Relaxed structures from a DFT study of interstitial H near the interface of Al2O3 on 4H-SiC(0001)

They can include metastable forms and reference structures, such as a clean host or a free molecule. Learned potentials proposed many of the starting structures, and made any amorphous part.

A periodic cell (Al100C150H9O162Si150, net moment 1 μB), relaxed in HSE06:
571
Lattice="10.6706 11.0892 0 -11.5242 11.0892 0 0.2194 0.2714 24.2736" pbc="T T T"
C -3.358 11.877 0.128
C 7.74 11.877 0.127
C -0.782 3.073 0.226
C -3.794 3.738 0.219
C -4.623 6.647 0.231
C 0.423 8.202 0.204
C -5.522 9.618 0.188
C 5.578 9.619 0.181
C -1.209 14.163 0.227
C -4.22 14.827 0.218
C -7.252 15.516 0.178
C 3.845 15.519 0.184
C -5.045 17.737 0.224
C 0 19.289 0.211
C 0.047 0.082 0.292
C -7.678 7.509 0.282
C 3.42 7.508 0.275
C -2.431 8.904 0.256
C -8.52 10.471 0.277
C 2.576 10.472 0.268
C -0.382 11.172 0.291
C -6.36 12.598 0.323
C 4.737 12.599 0.323
C -2.855 19.993 0.255
C 2.205 2.328 0.375
C 1.28 5.225 0.363
C -1.647 5.97 0.432
C 1.778 13.418 0.374
C 0.854 16.317 0.37
C -2.072 17.059 0.432
Si -2.501 2.512 0.797
Si -6.368 6.183 0.774
Si 4.733 6.18 0.761
Si -4.214 8.392 0.798
Si 6.885 8.393 0.795
Si -5.05 11.345 0.81
Si 6.049 11.345 0.809
Si -2.928 13.601 0.797
Si -5.926 14.35 0.849
Si 0.45 1.832 0.887
Si -3.376 5.44 0.909
Si 1.689 7.006 0.858
Si -7.187 9.202 0.909
Si 3.911 9.205 0.896
Si -10.233 9.891 0.888
Si 0.864 9.89 0.885
Si -2.107 10.672 0.86
Si 8.991 10.672 0.86
Si 0.022 12.921 0.887
Si 5.171 14.351 0.851
Si -3.802 16.53 0.907
Si 1.267 18.096 0.871
Si 2.626 4.048 1.006
Si -1.194 7.692 0.991
Si -8.044 12.153 0.99
Si 3.053 12.152 0.987
Si 2.199 15.136 1.006
Si -1.62 18.781 0.993
Si -0.4 4.732 1.057
Si -0.827 15.821 1.059
C -2.505 2.514 2.728
C -6.37 6.219 2.71
C 4.742 6.206 2.688
C -4.2 8.431 2.717
C 6.899 8.431 2.715
C -5.063 11.378 2.729
C 6.037 11.381 2.728
C -2.932 13.603 2.728
C 0.484 1.797 2.781
C -3.373 5.464 2.793
C 1.722 6.955 2.756
C -1.227 7.701 2.845
C -7.215 9.199 2.782
C 3.886 9.217 2.762
C -10.19 9.918 2.779
C 0.908 9.917 2.777
C -2.083 10.66 2.758
C 9.015 10.661 2.758
C -8.059 12.141 2.833
C 3.037 12.144 2.831
C 0.057 12.886 2.781
C -5.928 14.349 2.755
C 5.169 14.352 2.755
C -3.797 16.553 2.792
C 1.316 18.05 2.777
C -1.65 18.789 2.846
C 2.611 4.022 2.852
C -0.389 4.732 2.887
C 2.183 15.109 2.851
C -0.812 15.823 2.888
Si -1.235 1.296 3.395
Si -2.109 4.226 3.434
Si -5.087 4.99 3.391
Si 3.043 5.77 3.413
Si -2.946 7.197 3.409
Si -5.92 7.942 3.36
Si 5.167 7.938 3.352
Si -8.918 8.685 3.413
Si 2.189 8.674 3.406
Si -0.804 9.434 3.418
Si -3.788 10.155 3.379
Si 7.309 10.154 3.377
Si -6.76 10.904 3.416
Si 4.338 10.909 3.412
Si -9.776 11.64 3.42
Si 1.322 11.638 3.419
Si -1.662 12.385 3.395
Si -4.639 13.109 3.367
Si 6.46 13.111 3.367
Si -7.619 13.874 3.436
Si 3.478 13.873 3.436
Si -2.534 15.316 3.434
Si -5.51 16.075 3.386
Si 2.613 16.843 3.418
Si -3.372 18.287 3.408
Si -1.232 20.524 3.419
Si 0.905 3.505 3.462
Si 0.048 6.47 3.459
Si 0.477 14.593 3.463
Si -0.373 17.561 3.463
H 3.486 7.453 4.201
C -1.232 1.296 5.295
C 0.906 3.503 5.337
C -2.096 4.239 5.319
C 3.038 5.73 5.322
C 0.051 6.466 5.336
C -2.945 7.205 5.3
C -5.925 7.943 5.27
C 5.177 7.945 5.28
C -8.913 8.682 5.306
C 2.18 8.685 5.314
C -0.804 9.434 5.306
C -3.792 10.157 5.279
C 7.307 10.158 5.278
C -6.775 10.901 5.302
C 4.323 10.904 5.3
C -9.769 11.639 5.308
C 1.328 11.641 5.307
C -1.659 12.385 5.295
C -4.646 13.113 5.275
C 6.452 13.114 5.275
C -7.626 13.86 5.319
C 3.471 13.863 5.318
C 0.481 14.594 5.337
C -2.521 15.329 5.319
C -5.507 16.079 5.287
C 5.589 16.081 5.288
C 2.613 16.827 5.31
C -0.373 17.556 5.338
C -3.369 18.294 5.3
C -1.229 20.523 5.306
Si 0.475 1.777 5.937
Si 2.614 3.998 5.943
Si -0.383 4.737 5.945
Si -3.374 5.482 5.923
Si -6.35 6.226 5.924
Si 4.752 6.22 5.936
Si -1.237 7.706 5.927
Si -4.224 8.437 5.917
Si 6.883 8.44 5.921
Si -7.202 9.174 5.922
Si 3.896 9.183 5.932
Si 0.899 9.919 5.934
Si -2.091 10.66 5.918
Si 9.009 10.66 5.918
Si -5.068 11.389 5.913
Si 6.03 11.39 5.913
Si -8.059 12.131 5.926
Si 3.038 12.134 5.925
Si 0.049 12.869 5.937
Si -2.949 13.606 5.927
Si 8.149 13.606 5.927
Si -5.914 14.354 5.919
Si 5.183 14.355 5.919
Si 2.19 15.098 5.938
Si -0.808 15.827 5.945
Si -3.799 16.571 5.923
Si 1.334 18.049 5.946
Si -1.661 18.795 5.928
Si 0.479 21.002 5.932
Si 1.753 6.958 5.956
C 0.481 1.776 7.82
C 2.616 4.002 7.827
C -0.38 4.737 7.826
C -3.362 5.488 7.804
C 4.75 6.224 7.82
C 1.758 6.95 7.835
C -1.234 7.708 7.804
C -4.227 8.438 7.804
C 6.872 8.438 7.808
C -7.208 9.176 7.816
C 3.89 9.178 7.822
C 0.909 9.906 7.817
C -2.091 10.661 7.803
C 9.007 10.661 7.803
C -5.078 11.386 7.798
C 6.02 11.386 7.798
C -8.059 12.134 7.808
C 3.038 12.135 7.808
C 0.054 12.866 7.82
C -2.953 13.608 7.815
C 8.145 13.608 7.815
C -5.911 14.359 7.806
C 5.186 14.36 7.806
C 2.19 15.093 7.823
C -0.807 15.826 7.826
C -3.789 16.577 7.805
C 4.322 17.315 7.813
C 1.333 18.04 7.829
C -1.66 18.797 7.804
C 0.483 20.994 7.815
Si -0.815 3.003 8.435
Si -1.659 5.989 8.443
Si -2.522 8.934 8.436
Si 8.578 8.934 8.438
Si -0.376 11.135 8.435
Si -3.385 11.88 8.438
Si 7.713 11.88 8.438
Si -6.347 12.63 8.423
Si 4.751 12.631 8.422
Si -9.332 13.365 8.449
Si 1.766 13.367 8.446
Si -1.241 14.092 8.435
Si -7.196 15.585 8.442
Si 3.902 15.587 8.438
Si -2.085 17.078 8.443
Si 0.047 19.268 8.45
Si -0.801 22.222 8.433
Si 1.329 5.224 8.463
Si -4.638 6.712 8.452
Si 3.465 7.452 8.457
Si 0.472 8.18 8.453
Si -5.501 9.664 8.457
Si 5.598 9.665 8.46
Si -8.487 10.415 8.451
Si 2.61 10.417 8.454
Si -4.21 14.869 8.455
Si 6.887 14.869 8.454
Si 0.903 16.315 8.46
Si -5.063 17.801 8.456
Si 3.038 18.541 8.453
C -0.827 2.988 10.313
C -1.641 6.006 10.313
C -4.633 6.708 10.335
C 0.481 8.167 10.345
C -2.526 8.942 10.313
C 8.572 8.942 10.314
C -0.37 11.12 10.316
C -3.408 11.874 10.333
C 7.69 11.874 10.333
C -6.347 12.644 10.294
C 4.75 12.645 10.293
C -1.254 14.078 10.313
C -7.195 15.58 10.334
C 3.903 15.58 10.331
C -2.068 17.095 10.313
C -5.059 17.797 10.338
C 3.028 18.536 10.349
C 0.056 19.255 10.342
C -0.797 22.208 10.315
C 1.327 5.207 10.368
C 3.455 7.447 10.352
C -5.513 9.657 10.361
C 5.585 9.658 10.364
C -8.488 10.428 10.355
C 2.609 10.429 10.357
C -9.326 13.372 10.357
C 1.772 13.373 10.355
C -4.2 14.892 10.37
C 6.898 14.892 10.369
C 0.901 16.297 10.365
Si 0.473 1.764 10.897
Si 2.627 4.006 10.946
Si -0.413 4.728 10.939
Si 4.764 6.223 10.942
Si -2.101 10.659 10.903
Si 8.998 10.659 10.903
Si 0.047 12.854 10.897
Si -2.97 13.595 10.896
Si 8.128 13.595 10.895
Si -5.899 14.358 10.917
Si 5.198 14.359 10.915
Si 2.201 15.096 10.944
Si -0.838 15.817 10.938
Si 4.337 17.313 10.939
Si 0.48 20.973 10.949
Si -3.312 5.549 11.031
Si 1.751 6.924 10.966
Si -1.242 7.728 10.957
Si -4.224 8.425 10.992
Si 6.874 8.425 10.995
Si -7.221 9.169 10.953
Si 3.877 9.17 10.955
Si 0.906 9.885 10.951
Si -5.122 11.385 10.975
Si 5.976 11.387 10.976
Si -8.034 12.159 10.957
Si 3.063 12.161 10.957
Si -3.738 16.638 11.033
Si 1.325 18.013 10.964
Si -1.668 18.816 10.957
H 0.497 1.717 12.372
H 4.733 6.195 12.432
H 0.072 12.808 12.372
H 4.306 17.284 12.43
O -0.53 4.66 12.52
O -2.023 10.739 12.536
O 9.076 10.739 12.536
O -0.954 15.75 12.52
O 2.787 4.023 12.627
O 1.834 6.879 12.628
O -1.353 7.905 12.61
O -4.188 8.292 12.59
O 6.912 8.292 12.592
O -7.345 9.261 12.605
O 3.754 9.264 12.606
O 0.887 9.686 12.594
O -5.351 11.435 12.604
O 5.748 11.439 12.606
O -7.887 12.253 12.634
O 3.21 12.255 12.634
O -3.087 13.532 12.558
O 8.011 13.532 12.558
O -5.904 14.286 12.589
O 5.193 14.287 12.588
O 2.362 15.113 12.625
O 1.409 17.967 12.627
O -1.777 18.993 12.609
O 0.46 20.774 12.592
O -3.104 5.722 12.658
O -3.527 16.809 12.659
Al -2.987 7.431 13.549
Al -6.854 10.833 13.47
Al 4.243 10.835 13.471
Al -7.489 14.006 13.549
Al 3.609 14.008 13.548
Al -3.41 18.52 13.549
Al -1.732 4.091 13.663
Al 2.009 8.491 13.67
Al -0.938 9.439 13.683
Al -1.962 12.133 13.746
Al 9.137 12.132 13.747
Al -4.614 13.456 13.75
Al 6.483 13.453 13.748
Al -2.159 15.183 13.662
Al 1.585 19.58 13.668
Al -1.361 20.528 13.682
Al 2.554 5.42 13.932
Al 2.128 16.51 13.93
O -0.767 2.611 14.134
O -1.195 13.701 14.134
O -0.629 11.117 14.41
O 10.472 11.117 14.409
O -3.353 3.774 14.582
O -2.402 8.907 14.612
O -8.379 10.139 14.594
O 2.717 10.138 14.596
O -3.567 12.119 14.599
O 7.531 12.119 14.599
O -6.378 13.053 14.634
O 4.718 13.053 14.633
O -3.779 14.865 14.583
O -2.824 19.997 14.611
O 3.936 4.397 14.727
O 2.873 7.083 14.723
O 3.51 15.486 14.726
O 2.447 18.172 14.722
O 0.476 8.786 14.773
O 0.051 19.873 14.771
Al -10.014 11.036 14.875
Al 1.08 11.033 14.875
O -9.506 12.749 14.89
O 1.588 12.747 14.891
O 1.268 4.542 14.956
O 0.842 15.631 14.955
Al 0.706 2.791 15.06
O -1.324 5.211 15.054
O -5.956 10.483 15.139
O 5.14 10.484 15.14
Al 0.278 13.881 15.06
O -1.75 16.302 15.053
O -3.459 6.82 15.236
O -3.885 17.911 15.236
Al -3.134 5.138 15.718
Al -3.558 16.23 15.718
Al -4.415 11.188 15.778
Al 6.682 11.189 15.778
Al 0.146 5.482 15.978
Al -0.28 16.572 15.977
Al -7.283 9.621 16.064
Al 3.813 9.621 16.064
Al -2.946 8.384 16.217
Al -6.784 12.465 16.238
Al 4.313 12.465 16.238
Al -3.371 19.475 16.216
Al -7.084 15.479 16.415
Al 4.013 15.479 16.414
Al 2.835 7.164 16.481
Al 2.409 18.254 16.48
O -0.142 2.391 16.639
O 0.968 6.892 16.613
Al 0.371 8.621 16.599
O -10.519 10.672 16.625
O 0.576 10.671 16.625
O -0.57 13.483 16.64
O 0.543 17.982 16.612
Al -0.054 19.71 16.598
O -6.573 8.013 16.824
O 4.523 8.012 16.823
O -8.793 8.884 16.844
O 2.303 8.884 16.847
O -5.299 15.464 16.759
O 5.799 15.464 16.758
O -3.734 10.017 16.893
O 7.364 10.018 16.892
O -5.126 12.474 16.892
O 5.971 12.475 16.892
O -7.633 11.125 17.024
O 3.464 11.125 17.025
O -7.477 13.86 17.132
O 3.619 13.86 17.131
O -1.394 8.461 17.152
O -1.819 19.552 17.151
O -2.212 5.068 17.318
O 3.249 5.535 17.262
O -2.636 16.161 17.317
O 2.823 16.625 17.261
Al 0.232 0.945 17.567
O 0.348 4.704 17.635
Al -0.196 12.035 17.565
O -0.078 15.795 17.635
O -3.809 7.45 17.711
Al -4.678 14.038 17.695
Al 6.421 14.038 17.696
O -4.236 18.541 17.71
Al -1.06 3.569 17.753
Al -1.487 14.662 17.754
Al -9.181 10.439 17.858
Al 1.915 10.441 17.857
O -2.997 13.722 18.091
O 8.102 13.719 18.091
Al -5.472 7.785 18.201
Al 5.626 7.785 18.2
Al 1.88 5.164 18.414
Al -2.463 6.477 18.36
O -9.683 12.182 18.384
O 1.413 12.185 18.382
Al 1.454 16.256 18.414
Al -2.887 17.571 18.359
O -1.446 11.233 18.542
O 9.653 11.225 18.542
O 0.578 9.062 18.628
Al -8.248 13.195 18.574
Al 2.848 13.197 18.573
O 0.154 20.154 18.627
Al -3.97 10.314 18.681
Al 7.126 10.313 18.68
O -5.549 9.483 18.89
O 5.546 9.484 18.887
Al -1.201 9.063 18.976
Al -1.627 20.162 18.976
O -0.466 2.615 19.235
O 2.375 3.549 19.202
O -0.897 13.713 19.24
O 1.947 14.641 19.202
O -8.395 9.985 19.344
O 2.698 9.99 19.347
O -1.284 7.237 19.421
Al 8.721 12.549 19.4
Al -2.378 12.553 19.4
O -5.364 14.552 19.362
O 5.733 14.551 19.362
O -1.708 18.331 19.42
O -5.74 6.463 19.516
O 5.359 6.462 19.514
O -4.154 11.902 19.548
O 6.944 11.901 19.547
O -6.925 12.274 19.483
O 4.17 12.276 19.483
O -2.904 9.307 19.615
O 8.191 9.307 19.613
O 1.694 6.429 19.683
Al -6.789 10.465 19.677
Al 4.307 10.466 19.674
O 1.269 17.519 19.683
O -2.97 5.514 19.767
Al 1.78 8.418 19.839
O -3.394 16.606 19.765
Al 1.352 19.509 19.843
Al -4.626 5.118 19.948
Al -5.05 16.209 19.946
Al 1.01 2.834 20.117
Al 0.581 13.928 20.118
Al -5.611 13.142 20.457
Al 5.486 13.142 20.458
O -7.727 8.121 20.623
O 3.376 8.124 20.612
Al -1.673 6.291 20.926
Al -2.095 17.383 20.924
O -0.891 9.697 20.971
O -1.318 20.789 20.965
Al -6.671 6.888 21.063
Al 4.426 6.888 21.061
O -10.01 12.456 21.054
O 1.084 12.46 21.052
O 0.675 4.176 21.195
O -1.914 12.246 21.204
O 9.186 12.247 21.204
O 0.253 15.268 21.2
Al 1.501 5.808 21.427
Al -2.585 9.19 21.415
Al 8.516 9.19 21.413
O -6.592 10.32 21.441
O 4.508 10.321 21.439
Al 1.078 16.9 21.429
O 1.368 9.085 21.523
Al -0.377 11.354 21.502
Al 10.722 11.353 21.502
O 0.939 20.183 21.527
O 3.421 5.469 21.608
O -7.109 13.642 21.612
O 3.989 13.645 21.613
O 2.995 16.559 21.61
O -0.079 6.842 21.733
O -2.82 7.401 21.714
O -0.501 17.934 21.733
O -3.243 18.492 21.712
O -4.653 5.147 21.785
O -4.323 13.43 21.792
O 6.774 13.429 21.792
O -5.076 16.237 21.782
O -5.373 7.873 21.861
O 5.727 7.873 21.855
O -1.854 4.695 22.019
Al 3.025 9.329 22.043
O -3.838 10.359 21.972
O 7.263 10.358 21.97
O -2.279 15.787 22.018
Al -8.073 9.327 22.051
Al -8.543 12.529 22.138
Al 2.552 12.534 22.135
Al -3.272 12.031 22.384
Al 7.827 12.031 22.384
Al -3.443 3.957 22.525
Al -0.015 8.529 22.526
Al -5.353 9.591 22.496
Al 5.748 9.591 22.491
Al -3.868 15.048 22.524
Al -0.438 19.617 22.532
Al -4.214 6.784 22.576
Al -7.588 15.151 22.624
Al 3.512 15.154 22.627
Al -4.637 17.874 22.57
Al -0.261 4.214 22.74
Al -0.686 15.308 22.743
O 2.753 10.964 23.042
O -7.566 8.058 23.146
O 3.533 8.058 23.137
O -1.748 9.144 23.133
O -8.339 10.961 23.051
O -2.169 20.233 23.131
O 2.608 2.812 23.194
O 1.224 5.257 23.225
O -11.142 11.436 23.153
O -0.049 11.44 23.152
O 2.181 13.905 23.193
O 0.797 16.354 23.231
H -6.169 12.863 23.503
H 4.933 12.866 23.503
H -1.376 6.287 23.617
H -1.8 17.378 23.618
